Relaxed point defects in CuGeAsTe (R3m)

Each is one defect in a periodic cell, named by the atoms that it adds and removes. Nearby atoms may have rearranged, and its site needn't be the most stable one. Unless it was free, the lattice is the bulk crystal's, which may come from another functional.

One interstitial C atom (As16CCu16Ge16Te16), relaxed in r2SCAN+rVV10 with the lattice free:
65
Lattice="-8.3701 -4.798 -6.8296 -0.0364 -9.3178 6.6696 -8.1297 4.6174 6.6577" pbc="T T T"
Cu -8.375 -4.783 -6.746
As -8.2 -4.732 -4.397
Ge -12.149 -2.599 -3.482
Ge -10.302 -5.523 -3.292
Te -4.242 -2.516 -1.051
Te -8.328 -9.503 -1.034
Te -6.233 -5.979 -0.863
Te -12.373 -2.484 -0.887
Te -8.288 -2.419 -0.873
Te -10.304 -5.956 -0.725
Cu -10.368 -10.632 -0.143
Cu -8.258 -7.201 -0.092
Cu -12.418 -7.128 -0.119
Cu -14.43 -3.659 -0.115
Cu -6.271 -3.623 -0.063
Cu -12.367 -0.134 -0.118
Cu -4.139 -7.026 0.008
Cu -10.32 -3.574 0.002
Cu -2.155 -3.393 0.023
Cu -8.301 -0.077 -0.028
As -4.382 -0.728 1.866
As -10.304 -10.574 2.209
As -6.232 -10.513 2.191
As -12.409 -7.151 2.223
As -8.297 -7.131 2.241
As -14.419 -3.701 2.23
As -2.768 -2.746 2.217
As -12.311 -0.175 2.212
As -4.112 -6.956 2.344
As -6.415 -3.694 2.288
As -10.34 -3.598 2.336
As -8.332 -0.107 2.319
C -3.307 0.418 2.891
Ge -8.238 -11.695 3.185
Ge -10.341 -8.274 3.189
Ge -6.201 -8.183 3.222
Ge -12.39 -4.803 3.218
Ge -0.182 -4.555 3.155
Ge -6.377 -1.387 3.221
Ge -14.339 -1.348 3.186
Ge -8.358 -4.849 3.277
Ge -4.257 -4.544 3.28
Ge -10.32 -1.253 3.348
Ge -8.132 2.229 3.315
Te -14.483 -8.333 5.763
Te -10.374 -8.237 5.796
Te -6.31 -8.193 5.809
Te -12.323 -4.761 5.826
Te -6.106 -1.207 5.837
Te -2.147 -8.221 5.949
Te -8.193 -4.73 5.874
Te -4.081 -4.683 5.895
Te -8.152 2.265 5.938
Te -10.215 -1.188 5.977
Cu -4.274 -9.453 6.259
Cu -14.387 -5.957 6.512
Cu -10.249 -5.89 6.647
Cu -6.116 -5.869 6.714
Cu -8.138 -2.374 6.705
As -10.222 -5.897 8.981
As -8.077 -2.408 9.047
As -6.002 -6.016 9.054
Ge -12.334 -7.121 9.737
Ge -6.063 -3.631 9.983
Ge -10.186 -3.541 9.984
